Relaxed structures from a DFT study of an adlayer of Cp on Ni(111)

They can include metastable forms and reference structures, such as a clean host or a free molecule. Learned potentials proposed many of the starting structures, and made any amorphous part.

A slab (C5H5Ni64, net moment 38.6 μB), relaxed in rev-vdW-DF2 with the first 32 atoms held:
74
Lattice="9.8909 0 0 -4.9455 8.5658 0 0 0 25" pbc="T T F"
Ni 0 0 6
Ni 2.473 0 6
Ni 4.946 0 6
Ni 7.418 0 6
Ni -1.236 2.141 6
Ni 1.236 2.141 6
Ni 3.709 2.141 6
Ni 6.182 2.141 6
Ni -2.473 4.283 6
Ni 0 4.283 6
Ni 2.473 4.283 6
Ni 4.946 4.283 6
Ni -3.709 6.424 6
Ni -1.236 6.424 6
Ni 1.236 6.424 6
Ni 3.709 6.424 6
Ni 0 1.428 8.019
Ni 2.473 1.428 8.019
Ni 4.946 1.428 8.019
Ni 7.418 1.428 8.019
Ni -1.236 3.569 8.019
Ni 1.236 3.569 8.019
Ni 3.709 3.569 8.019
Ni 6.182 3.569 8.019
Ni -2.473 5.71 8.019
Ni 0 5.71 8.019
Ni 2.473 5.71 8.019
Ni 4.946 5.71 8.019
Ni -3.709 7.852 8.019
Ni -1.236 7.852 8.019
Ni 1.236 7.852 8.019
Ni 3.709 7.852 8.019
Ni 1.243 0.711 10.021
Ni 3.72 0.712 10.023
Ni 6.192 0.724 10.036
Ni 8.659 0.73 10.045
Ni -0.011 2.844 10.048
Ni 4.965 2.85 10.037
Ni 2.479 2.855 10.023
Ni -1.246 4.981 10.049
Ni 1.23 4.986 10.035
Ni 3.721 4.989 10.03
Ni 6.199 4.983 10.041
Ni -2.466 7.133 10.021
Ni 0.008 7.132 10.024
Ni 2.478 7.142 10.029
Ni 4.947 7.134 10.019
Ni 7.426 2.854 10.06
Ni 1.274 2.127 12.01
Ni 3.704 2.134 12.013
Ni 0.024 4.284 12.027
Ni 2.482 4.28 12.024
Ni 4.932 4.296 12.022
Ni -1.221 6.446 12.011
Ni 1.246 6.419 12.026
Ni 3.714 6.42 12.024
Ni -3.709 6.451 12.005
Ni -4.915 8.543 12.009
Ni 2.485 8.535 12.016
Ni -2.458 8.564 12.026
Ni 0.002 8.55 12.014
Ni 6.162 2.116 12.107
Ni -2.481 4.327 12.15
Ni -1.19 2.105 12.166
C 6.551 2.292 14.049
C 6.65 3.753 14.046
C 7.922 1.773 14.073
C -1.054 2.886 14.082
C -1.847 4.124 14.075
H 8.169 0.775 14.441
H 5.84 4.4 14.392
H 5.729 1.771 14.547
H -0.037 2.839 14.475
H -1.473 5.066 14.478

A slab (C5H5Ni64, net moment 38.7 μB), relaxed in rev-vdW-DF2 with the first 32 atoms held:
74
Lattice="9.8909 0 0 -4.9455 8.5658 0 0 0 25" pbc="T T F"
Ni 0 0 6
Ni 2.473 0 6
Ni 4.946 0 6
Ni 7.418 0 6
Ni -1.236 2.141 6
Ni 1.236 2.141 6
Ni 3.709 2.141 6
Ni 6.182 2.141 6
Ni -2.473 4.283 6
Ni 0 4.283 6
Ni 2.473 4.283 6
Ni 4.946 4.283 6
Ni -3.709 6.424 6
Ni -1.236 6.424 6
Ni 1.236 6.424 6
Ni 3.709 6.424 6
Ni 0 1.428 8.019
Ni 2.473 1.428 8.019
Ni 4.946 1.428 8.019
Ni 7.418 1.428 8.019
Ni -1.236 3.569 8.019
Ni 1.236 3.569 8.019
Ni 3.709 3.569 8.019
Ni 6.182 3.569 8.019
Ni -2.473 5.71 8.019
Ni 0 5.71 8.019
Ni 2.473 5.71 8.019
Ni 4.946 5.71 8.019
Ni -3.709 7.852 8.019
Ni -1.236 7.852 8.019
Ni 1.236 7.852 8.019
Ni 3.709 7.852 8.019
Ni 1.245 0.708 10.023
Ni 3.714 0.718 10.03
Ni 6.184 0.708 10.019
Ni 8.662 0.709 10.021
Ni 0.01 2.854 10.023
Ni 2.483 2.865 10.037
Ni 4.949 2.869 10.043
Ni 7.425 2.853 10.021
Ni -1.231 4.996 10.023
Ni 1.256 4.991 10.037
Ni 6.17 4.985 10.048
Ni -2.479 7.128 10.035
Ni 0.011 7.131 10.029
Ni 2.493 7.123 10.044
Ni 4.936 7.122 10.049
Ni 3.717 4.995 10.061
Ni 0.015 0.023 12.01
Ni 7.419 0.024 12.007
Ni -1.222 2.14 12.026
Ni 1.237 2.127 12.014
Ni 3.721 2.112 12.02
Ni 6.213 2.116 12.007
Ni -2.437 4.27 12.011
Ni -0.006 4.277 12.013
Ni -3.687 6.428 12.026
Ni -1.229 6.423 12.024
Ni 1.222 6.438 12.017
Ni -2.464 8.562 12.025
Ni 0.005 8.561 12.024
Ni 2.449 4.263 12.107
Ni 4.99 4.242 12.157
Ni 3.704 6.467 12.161
C 2.818 4.476 14.048
C 4.159 3.883 14.059
C 5.134 4.945 14.08
C 2.996 5.93 14.063
C 4.408 6.223 14.081
H 4.353 2.869 14.413
H 2.225 6.615 14.421
H 1.972 3.994 14.547
H 6.145 4.842 14.477
H 4.835 7.145 14.479

A slab (C5H5Ni64, net moment 38.7 μB), relaxed in rev-vdW-DF2 with the first 32 atoms held:
74
Lattice="9.8909 0 0 -4.9455 8.5658 0 0 0 25" pbc="T T F"
Ni 0 0 6
Ni 2.473 0 6
Ni 4.946 0 6
Ni 7.418 0 6
Ni -1.236 2.141 6
Ni 1.236 2.141 6
Ni 3.709 2.141 6
Ni 6.182 2.141 6
Ni -2.473 4.283 6
Ni 0 4.283 6
Ni 2.473 4.283 6
Ni 4.946 4.283 6
Ni -3.709 6.424 6
Ni -1.236 6.424 6
Ni 1.236 6.424 6
Ni 3.709 6.424 6
Ni 0 1.428 8.019
Ni 2.473 1.428 8.019
Ni 4.946 1.428 8.019
Ni 7.418 1.428 8.019
Ni -1.236 3.569 8.019
Ni 1.236 3.569 8.019
Ni 3.709 3.569 8.019
Ni 6.182 3.569 8.019
Ni -2.473 5.71 8.019
Ni 0 5.71 8.019
Ni 2.473 5.71 8.019
Ni 4.946 5.71 8.019
Ni -3.709 7.852 8.019
Ni -1.236 7.852 8.019
Ni 1.236 7.852 8.019
Ni 3.709 7.852 8.019
Ni 1.244 0.73 10.043
Ni 3.713 0.718 10.029
Ni 6.188 0.71 10.027
Ni 8.664 0.713 10.024
Ni 4.943 2.85 10.03
Ni 7.43 2.851 10.028
Ni -1.217 4.985 10.036
Ni 3.699 4.983 10.041
Ni 6.186 4.992 10.02
Ni -2.467 7.136 10.019
Ni 0.009 7.13 10.028
Ni 2.478 7.13 10.024
Ni 4.954 7.134 10.018
Ni 0.02 2.854 10.056
Ni 2.467 2.859 10.065
Ni 1.246 4.981 10.055
Ni 3.732 2.127 12.032
Ni 6.19 2.131 12.022
Ni 8.638 2.122 12.018
Ni 4.979 4.286 12.009
Ni 7.412 4.281 12.012
Ni -3.697 6.417 12.025
Ni -1.239 6.429 12.012
Ni 1.244 6.448 12.022
Ni 3.739 6.441 12.006
Ni -2.458 8.532 12.009
Ni 4.947 8.534 12.008
Ni 0.013 8.563 12.022
Ni 2.478 8.563 12.023
Ni -0.024 4.294 12.106
Ni 1.232 2.092 12.163
Ni 2.511 4.318 12.155
C 1.988 2.331 14.08
C 0.57 2.59 14.074
C 2.683 3.624 14.079
C 0.359 4.038 14.052
C 1.682 4.662 14.062
H -0.182 1.887 14.438
H 1.853 5.682 14.412
H 2.441 1.417 14.467
H 3.693 3.754 14.471
H -0.503 4.504 14.537

A slab (C10H10Ni64, net moment 37.6 μB), relaxed in rev-vdW-DF2 with the first 32 atoms held:
84
Lattice="9.8909 0 0 -4.9455 8.5658 0 0 0 25" pbc="T T F"
Ni 0 0 6
Ni 2.473 0 6
Ni 4.946 0 6
Ni 7.418 0 6
Ni -1.236 2.141 6
Ni 1.236 2.141 6
Ni 3.709 2.141 6
Ni 6.182 2.141 6
Ni -2.473 4.283 6
Ni 0 4.283 6
Ni 2.473 4.283 6
Ni 4.946 4.283 6
Ni -3.709 6.424 6
Ni -1.236 6.424 6
Ni 1.236 6.424 6
Ni 3.709 6.424 6
Ni 0 1.428 8.019
Ni 2.473 1.428 8.019
Ni 4.946 1.428 8.019
Ni 7.418 1.428 8.019
Ni -1.236 3.569 8.019
Ni 1.236 3.569 8.019
Ni 3.709 3.569 8.019
Ni 6.182 3.569 8.019
Ni -2.473 5.71 8.019
Ni 0 5.71 8.019
Ni 2.473 5.71 8.019
Ni 4.946 5.71 8.019
Ni -3.709 7.852 8.019
Ni -1.236 7.852 8.019
Ni 1.236 7.852 8.019
Ni 3.709 7.852 8.019
Ni 1.246 0.714 10.009
Ni 3.719 0.711 10.005
Ni 6.195 0.72 10.027
Ni 8.658 0.725 10.039
Ni -0.007 2.85 10.049
Ni 2.48 2.874 10.033
Ni 4.963 2.853 10.027
Ni -1.236 4.98 10.048
Ni 3.711 4.991 10.049
Ni 6.197 4.982 10.039
Ni -2.461 7.134 10.007
Ni 0.03 7.121 10.037
Ni 2.476 7.129 10.05
Ni 4.94 7.126 10.015
Ni 7.429 2.854 10.057
Ni 1.248 4.994 10.071
Ni 4.927 0.004 11.991
Ni 7.433 0.001 12.004
Ni 1.272 2.104 11.993
Ni 3.714 2.103 11.989
Ni 0.011 4.279 12.025
Ni 4.963 4.28 12.006
Ni -3.683 6.458 11.986
Ni -1.238 6.458 11.992
Ni -4.896 8.556 11.988
Ni -2.457 8.563 12.02
Ni 6.162 2.12 12.093
Ni 3.762 6.444 12.084
Ni -1.189 2.103 12.163
Ni 2.508 4.235 12.159
Ni -2.472 4.33 12.154
Ni 1.227 6.458 12.166
C 7.833 1.749 14.049
C 6.485 2.329 14.038
C 6.665 3.785 14.04
C 3.304 4.783 14.041
C 3.489 6.237 14.035
C 2.147 6.824 14.043
C -1.089 2.812 14.076
C -1.819 4.084 14.07
C 1.896 4.491 14.082
C 1.173 5.767 14.083
H 8.062 0.757 14.433
H 4.044 4.077 14.412
H 5.926 4.487 14.421
H 1.925 7.822 14.418
H 5.645 1.847 14.547
H -0.102 2.68 14.511
H 1.511 3.573 14.519
H -1.434 5.006 14.501
H 0.189 5.905 14.525
H 4.339 6.719 14.527

A slab (C10H10Ni64, net moment 37.6 μB), relaxed in rev-vdW-DF2 with the first 32 atoms held:
84
Lattice="9.8909 0 0 -4.9455 8.5658 0 0 0 25" pbc="T T F"
Ni 0 0 6
Ni 2.473 0 6
Ni 4.946 0 6
Ni 7.418 0 6
Ni -1.236 2.141 6
Ni 1.236 2.141 6
Ni 3.709 2.141 6
Ni 6.182 2.141 6
Ni -2.473 4.283 6
Ni 0 4.283 6
Ni 2.473 4.283 6
Ni 4.946 4.283 6
Ni -3.709 6.424 6
Ni -1.236 6.424 6
Ni 1.236 6.424 6
Ni 3.709 6.424 6
Ni 0 1.428 8.019
Ni 2.473 1.428 8.019
Ni 4.946 1.428 8.019
Ni 7.418 1.428 8.019
Ni -1.236 3.569 8.019
Ni 1.236 3.569 8.019
Ni 3.709 3.569 8.019
Ni 6.182 3.569 8.019
Ni -2.473 5.71 8.019
Ni 0 5.71 8.019
Ni 2.473 5.71 8.019
Ni 4.946 5.71 8.019
Ni -3.709 7.852 8.019
Ni -1.236 7.852 8.019
Ni 1.236 7.852 8.019
Ni 3.709 7.852 8.019
Ni 1.241 0.732 10.033
Ni 3.724 0.71 10.026
Ni 8.645 0.707 10.049
Ni 4.959 2.838 10.04
Ni 7.415 2.836 10.049
Ni -1.21 4.978 10.035
Ni 1.237 4.986 10.05
Ni 3.701 4.982 10.017
Ni 6.191 4.991 10.008
Ni -2.466 7.134 10.005
Ni 0.011 7.141 10.026
Ni 2.474 7.146 10.039
Ni 4.952 7.136 10.009
Ni 6.191 0.71 10.057
Ni 2.472 2.848 10.05
Ni 0.008 2.852 10.07
Ni -1.231 2.133 12.025
Ni 3.722 2.135 12.005
Ni -2.483 4.311 11.992
Ni 4.966 4.311 11.988
Ni -3.699 6.418 12.02
Ni -1.262 6.425 11.989
Ni 1.246 6.421 12.003
Ni 3.755 6.409 11.988
Ni -4.914 8.526 11.993
Ni -2.474 8.525 11.989
Ni 2.519 4.298 12.089
Ni -0.026 8.538 12.088
Ni 1.266 2.092 12.159
Ni 6.177 2.178 12.16
Ni -0.02 4.314 12.162
Ni 2.518 8.521 12.163
C 5.243 0.136 14.035
C 5.405 1.593 14.039
C 2.04 2.662 14.044
C 2.204 4.118 14.039
C 0.851 4.685 14.047
C 1.652 8.138 14.047
C 7.553 0.647 14.082
C 6.808 1.911 14.078
C 0.638 2.347 14.078
C -0.105 3.611 14.078
H 2.789 1.968 14.419
H 4.656 2.285 14.419
H 0.612 5.678 14.423
H 1.892 7.145 14.425
H 8.542 0.526 14.517
H 0.265 1.423 14.513
H 7.177 2.833 14.519
H -1.096 3.732 14.509
H 3.044 4.612 14.537
H -0.54 8.209 14.539

A slab (C10H10Ni64, net moment 37.6 μB), relaxed in rev-vdW-DF2 with the first 32 atoms held:
84
Lattice="9.8909 0 0 -4.9455 8.5658 0 0 0 25" pbc="T T F"
Ni 0 0 6
Ni 2.473 0 6
Ni 4.946 0 6
Ni 7.418 0 6
Ni -1.236 2.141 6
Ni 1.236 2.141 6
Ni 3.709 2.141 6
Ni 6.182 2.141 6
Ni -2.473 4.283 6
Ni 0 4.283 6
Ni 2.473 4.283 6
Ni 4.946 4.283 6
Ni -3.709 6.424 6
Ni -1.236 6.424 6
Ni 1.236 6.424 6
Ni 3.709 6.424 6
Ni 0 1.428 8.019
Ni 2.473 1.428 8.019
Ni 4.946 1.428 8.019
Ni 7.418 1.428 8.019
Ni -1.236 3.569 8.019
Ni 1.236 3.569 8.019
Ni 3.709 3.569 8.019
Ni 6.182 3.569 8.019
Ni -2.473 5.71 8.019
Ni 0 5.71 8.019
Ni 2.473 5.71 8.019
Ni 4.946 5.71 8.019
Ni -3.709 7.852 8.019
Ni -1.236 7.852 8.019
Ni 1.236 7.852 8.019
Ni 3.709 7.852 8.019
Ni 1.251 0.725 10.049
Ni 3.71 0.724 10.049
Ni 6.187 0.708 10.009
Ni 8.664 0.708 10.008
Ni 4.939 2.849 10.039
Ni 0.021 2.851 10.04
Ni 7.426 2.868 10.017
Ni 1.247 4.984 10.027
Ni 3.711 4.985 10.026
Ni 6.192 5 10.05
Ni -0.013 7.124 10.033
Ni 2.48 7.133 10.005
Ni 4.975 7.124 10.035
Ni 2.48 2.848 10.057
Ni -1.231 5 10.05
Ni -2.465 7.131 10.07
Ni 6.217 2.107 11.988
Ni 8.64 2.107 11.987
Ni 0.012 4.273 12.006
Ni 4.953 4.274 12.003
Ni 1.271 6.443 11.989
Ni 3.696 6.444 11.989
Ni -2.463 8.562 12.025
Ni 0.05 8.556 11.993
Ni 2.483 8.558 12.02
Ni 4.916 8.557 11.992
Ni 7.428 4.232 12.087
Ni 2.483 4.317 12.09
Ni 1.201 2.124 12.158
Ni 3.768 2.122 12.164
Ni -1.178 6.42 12.159
Ni 6.145 6.423 12.163
C 1.312 3.078 14.039
C 3.659 3.06 14.049
C 2.492 3.949 14.036
C -2.453 4.59 14.037
C -1.276 5.463 14.043
C 6.269 5.474 14.046
C 1.742 1.704 14.076
C 3.209 1.694 14.082
C -3.176 6.84 14.079
C -1.709 6.833 14.08
H 4.637 3.35 14.428
H 0.338 3.378 14.419
H -0.299 5.165 14.417
H 5.29 5.18 14.421
H 1.128 0.921 14.515
H 3.808 0.899 14.517
H 7.435 3.615 14.535
H 2.497 4.92 14.541
H -3.778 7.635 14.513
H -1.098 7.62 14.515

A slab (C10H10Ni64, net moment 37.6 μB), relaxed in rev-vdW-DF2 with the first 32 atoms held:
84
Lattice="9.8909 0 0 -4.9455 8.5658 0 0 0 25" pbc="T T F"
Ni 0 0 6
Ni 2.473 0 6
Ni 4.946 0 6
Ni 7.418 0 6
Ni -1.236 2.141 6
Ni 1.236 2.141 6
Ni 3.709 2.141 6
Ni 6.182 2.141 6
Ni -2.473 4.283 6
Ni 0 4.283 6
Ni 2.473 4.283 6
Ni 4.946 4.283 6
Ni -3.709 6.424 6
Ni -1.236 6.424 6
Ni 1.236 6.424 6
Ni 3.709 6.424 6
Ni 0 1.428 8.019
Ni 2.473 1.428 8.019
Ni 4.946 1.428 8.019
Ni 7.418 1.428 8.019
Ni -1.236 3.569 8.019
Ni 1.236 3.569 8.019
Ni 3.709 3.569 8.019
Ni 6.182 3.569 8.019
Ni -2.473 5.71 8.019
Ni 0 5.71 8.019
Ni 2.473 5.71 8.019
Ni 4.946 5.71 8.019
Ni -3.709 7.852 8.019
Ni -1.236 7.852 8.019
Ni 1.236 7.852 8.019
Ni 3.709 7.852 8.019
Ni 1.228 0.709 10.04
Ni 3.716 0.73 10.018
Ni 6.202 0.712 10.04
Ni 0.002 2.846 10.025
Ni 7.428 2.846 10.026
Ni -1.229 4.995 10.005
Ni 1.266 4.985 10.035
Ni 6.169 4.986 10.032
Ni -2.468 7.135 10.01
Ni 0.009 7.135 10.008
Ni 2.487 7.151 10.049
Ni 4.946 7.152 10.05
Ni 8.661 0.709 10.057
Ni 2.482 2.861 10.05
Ni 4.951 2.861 10.051
Ni 3.717 4.992 10.069
Ni 1.243 2.136 12.003
Ni 6.193 2.135 12.006
Ni -2.437 4.308 11.987
Ni -0.012 4.307 11.989
Ni -3.659 6.422 11.993
Ni -1.227 6.421 12.02
Ni 1.206 6.42 11.992
Ni 3.718 6.425 12.025
Ni -2.44 8.537 11.989
Ni -0.017 8.536 11.988
Ni 3.717 2.098 12.091
Ni -1.227 2.183 12.085
Ni 2.437 4.285 12.162
Ni 5.007 4.285 12.156
Ni -4.891 8.553 12.167
Ni 2.435 8.552 12.159
C -0.071 0.96 14.044
C 7.473 0.952 14.038
C 8.643 1.835 14.033
C 3.756 2.476 14.04
C 2.579 3.349 14.047
C 4.925 3.36 14.046
C 3.012 4.721 14.074
C 4.478 4.727 14.074
C 2.973 8.15 14.082
C 4.44 8.155 14.086
H 6.494 1.243 14.415
H 0.904 1.262 14.422
H 1.603 3.049 14.426
H 5.905 3.072 14.421
H 3.76 1.503 14.542
H -1.251 2.809 14.533
H 2.403 5.511 14.506
H 5.083 5.523 14.502
H 2.368 7.361 14.522
H 5.048 7.37 14.529

A slab (C15H15Ni64, net moment 35.2 μB), relaxed in rev-vdW-DF2 with the first 32 atoms held:
94
Lattice="9.8909 0 0 -4.9455 8.5658 0 0 0 25" pbc="T T F"
Ni 0 0 6
Ni 2.473 0 6
Ni 4.946 0 6
Ni 7.418 0 6
Ni -1.236 2.141 6
Ni 1.236 2.141 6
Ni 3.709 2.141 6
Ni 6.182 2.141 6
Ni -2.473 4.283 6
Ni 0 4.283 6
Ni 2.473 4.283 6
Ni 4.946 4.283 6
Ni -3.709 6.424 6
Ni -1.236 6.424 6
Ni 1.236 6.424 6
Ni 3.709 6.424 6
Ni 0 1.428 8.019
Ni 2.473 1.428 8.019
Ni 4.946 1.428 8.019
Ni 7.418 1.428 8.019
Ni -1.236 3.569 8.019
Ni 1.236 3.569 8.019
Ni 3.709 3.569 8.019
Ni 6.182 3.569 8.019
Ni -2.473 5.71 8.019
Ni 0 5.71 8.019
Ni 2.473 5.71 8.019
Ni 4.946 5.71 8.019
Ni -3.709 7.852 8.019
Ni -1.236 7.852 8.019
Ni 1.236 7.852 8.019
Ni 3.709 7.852 8.019
Ni 1.252 0.695 10.04
Ni 3.718 0.734 10.035
Ni 6.184 0.724 9.991
Ni 8.679 0.709 9.991
Ni 0.033 2.839 10.036
Ni 4.963 2.864 10.041
Ni 7.419 2.86 10.036
Ni 1.229 4.993 10.041
Ni 3.696 4.977 10.035
Ni 0.005 7.122 10.037
Ni 2.472 7.12 9.991
Ni 4.966 7.137 10.035
Ni 2.482 2.849 10.084
Ni -1.244 4.974 10.062
Ni 6.185 5.016 10.06
Ni -2.439 7.125 10.061
Ni 2.489 8.558 11.916
Ni 8.665 2.115 11.959
Ni 3.711 6.429 11.957
Ni 0.035 8.562 11.958
Ni 1.294 2.054 12.125
Ni 6.245 2.061 12.095
Ni 3.773 2.207 12.125
Ni -0.03 4.204 12.061
Ni 2.404 4.277 12.122
Ni 7.361 4.263 12.132
Ni 4.922 4.351 12.059
Ni -1.172 6.361 12.131
Ni -3.67 6.488 12.13
Ni 1.293 6.491 12.097
Ni -2.372 8.552 12.055
Ni 4.874 8.554 12.095
C 0.169 0.791 13.98
C 1.586 1.135 13.966
C 5.443 1.861 13.983
C 6.748 2.465 14.017
C 4.438 2.916 13.968
C 6.6 3.918 14.006
C 5.155 4.194 14.005
C -0.002 4.476 14.007
C 1.464 4.497 13.969
C -0.487 5.865 14.007
C 1.872 5.896 13.985
C 0.695 6.721 14.023
C -3.572 7.326 14.003
C 4.986 7.923 14.017
C -2.611 8.44 14.003
H 5.225 0.868 14.366
H -0.581 1.475 14.367
H 7.623 1.954 14.412
H 2.842 6.205 14.364
H 4.108 7.422 14.416
H 0.698 7.734 14.416
H 1.94 1.987 14.544
H 3.52 2.796 14.541
H -0.541 3.682 14.529
H 2.031 3.761 14.537
H 4.739 5.059 14.527
H -1.653 8.367 14.524
H -2.602 4.549 14.574
H -1.381 6.145 14.57
H -3.369 6.412 14.568

A slab (C15H15Ni64, net moment 35.2 μB), relaxed in rev-vdW-DF2 with the first 32 atoms held:
94
Lattice="9.8909 0 0 -4.9455 8.5658 0 0 0 25" pbc="T T F"
Ni 0 0 6
Ni 2.473 0 6
Ni 4.946 0 6
Ni 7.418 0 6
Ni -1.236 2.141 6
Ni 1.236 2.141 6
Ni 3.709 2.141 6
Ni 6.182 2.141 6
Ni -2.473 4.283 6
Ni 0 4.283 6
Ni 2.473 4.283 6
Ni 4.946 4.283 6
Ni -3.709 6.424 6
Ni -1.236 6.424 6
Ni 1.236 6.424 6
Ni 3.709 6.424 6
Ni 0 1.428 8.019
Ni 2.473 1.428 8.019
Ni 4.946 1.428 8.019
Ni 7.418 1.428 8.019
Ni -1.236 3.569 8.019
Ni 1.236 3.569 8.019
Ni 3.709 3.569 8.019
Ni 6.182 3.569 8.019
Ni -2.473 5.71 8.019
Ni 0 5.71 8.019
Ni 2.473 5.71 8.019
Ni 4.946 5.71 8.019
Ni -3.709 7.852 8.019
Ni -1.236 7.852 8.019
Ni 1.236 7.852 8.019
Ni 3.709 7.852 8.019
Ni 1.245 0.736 10.036
Ni 3.71 0.695 10.041
Ni 6.173 0.707 9.992
Ni 8.669 0.725 9.992
Ni 4.931 2.838 10.035
Ni -0.002 2.864 10.041
Ni 7.434 2.86 10.037
Ni 1.266 4.977 10.037
Ni 3.732 4.993 10.04
Ni -0.005 7.135 10.036
Ni 2.488 7.12 9.992
Ni 4.955 7.122 10.036
Ni 2.481 2.85 10.085
Ni -1.222 5.016 10.06
Ni 6.208 4.975 10.06
Ni -2.489 7.127 10.059
Ni 2.486 8.557 11.916
Ni 6.2 2.114 11.959
Ni 1.263 6.43 11.96
Ni 4.94 8.564 11.958
Ni 3.682 2.054 12.129
Ni 8.622 2.06 12.098
Ni 1.203 2.206 12.129
Ni 5.004 4.201 12.056
Ni -2.385 4.262 12.126
Ni 2.573 4.278 12.128
Ni 0.053 4.351 12.06
Ni 6.144 6.356 12.128
Ni -1.254 6.487 12.129
Ni 3.681 6.493 12.095
Ni -2.547 8.555 12.058
Ni 0.099 8.553 12.095
C 4.842 0.75 13.99
C 3.439 1.141 13.976
C -0.499 1.847 13.992
C 8.109 2.494 14.016
C 0.543 2.864 13.979
C -1.586 3.939 13.998
C -0.132 4.169 14.007
C 4.952 4.445 14.004
C 3.485 4.505 13.973
C 5.473 5.821 13.998
C 3.116 5.915 13.985
C 4.315 6.709 14.011
C -1.369 7.326 13.999
C -0.02 7.881 14.012
C -2.297 8.469 14.005
H -0.32 0.847 14.377
H 5.616 1.405 14.379
H 7.214 2.02 14.409
H 2.161 6.253 14.376
H 0.839 7.346 14.406
H 4.345 7.718 14.411
H 5.475 3.641 14.527
H 0.306 5.022 14.532
H -3.255 8.422 14.529
H 3.117 2.01 14.55
H 1.456 2.706 14.552
H 2.896 3.792 14.551
H -2.261 4.59 14.558
H 6.371 6.084 14.563
H -1.593 6.42 14.567

A slab (C15H15Ni64, net moment 36.8 μB), relaxed in rev-vdW-DF2 with the first 32 atoms held:
94
Lattice="9.8909 0 0 -4.9455 8.5658 0 0 0 25" pbc="T T F"
Ni 0 0 6
Ni 2.473 0 6
Ni 4.946 0 6
Ni 7.418 0 6
Ni -1.236 2.141 6
Ni 1.236 2.141 6
Ni 3.709 2.141 6
Ni 6.182 2.141 6
Ni -2.473 4.283 6
Ni 0 4.283 6
Ni 2.473 4.283 6
Ni 4.946 4.283 6
Ni -3.709 6.424 6
Ni -1.236 6.424 6
Ni 1.236 6.424 6
Ni 3.709 6.424 6
Ni 0 1.428 8.019
Ni 2.473 1.428 8.019
Ni 4.946 1.428 8.019
Ni 7.418 1.428 8.019
Ni -1.236 3.569 8.019
Ni 1.236 3.569 8.019
Ni 3.709 3.569 8.019
Ni 6.182 3.569 8.019
Ni -2.473 5.71 8.019
Ni 0 5.71 8.019
Ni 2.473 5.71 8.019
Ni 4.946 5.71 8.019
Ni -3.709 7.852 8.019
Ni -1.236 7.852 8.019
Ni 1.236 7.852 8.019
Ni 3.709 7.852 8.019
Ni 1.253 0.718 10.008
Ni 8.642 0.705 10
Ni 0.022 2.854 10.024
Ni 2.476 2.853 10.038
Ni 7.409 2.854 10.021
Ni 1.257 4.996 10.024
Ni 3.737 4.982 10.037
Ni 6.204 4.998 10.037
Ni -2.461 7.123 10.033
Ni 2.477 7.146 10.036
Ni 4.963 7.124 9.997
Ni 3.732 0.725 10.061
Ni 6.178 0.694 10.056
Ni 4.947 2.858 10.067
Ni -1.206 4.979 10.056
Ni -0.016 7.139 10.071
Ni -1.22 2.122 11.939
Ni 4.923 8.558 11.936
Ni 6.182 2.101 12.033
Ni 1.245 6.428 11.995
Ni 3.719 6.451 11.978
Ni -2.453 8.558 11.97
Ni 1.202 2.05 12.105
Ni 3.674 2.183 12.126
Ni -2.413 4.217 12.06
Ni 0.101 4.259 12.093
Ni 2.541 4.339 12.056
Ni 5.028 4.29 12.125
Ni -1.25 6.367 12.106
Ni -3.736 6.499 12.087
Ni -0.01 8.532 12.18
Ni 2.512 8.558 12.15
C 6.222 0.896 13.859
C 1.752 1.852 14.038
H 6.124 1.992 13.985
C 0.605 2.722 13.993
C 2.97 2.662 14.009
C 1.073 4.102 13.957
C 2.534 4.066 14.002
C 7.238 4.355 14.013
C 5.783 4.563 14.011
C -2 5.661 13.956
C 5.564 6.01 14.002
C -3.048 6.672 13.991
C 7.477 0.223 14.201
C 5.139 0.009 14.281
H 4.643 6.485 14.338
H 1.71 0.846 14.448
H 8.41 0.754 14.394
H -0.383 2.439 14.352
H 0.541 4.918 14.441
H -1.038 5.835 14.429
H -2.869 7.676 14.367
H 4.135 0.351 14.528
H 7.693 3.508 14.534
H 3.101 4.852 14.498
H 3.86 2.356 14.568
H 5.132 3.9 14.587
C 2.183 7.582 14.898
C 0.807 7.464 14.954
H 2.893 6.899 15.363
H 0.27 6.692 15.501
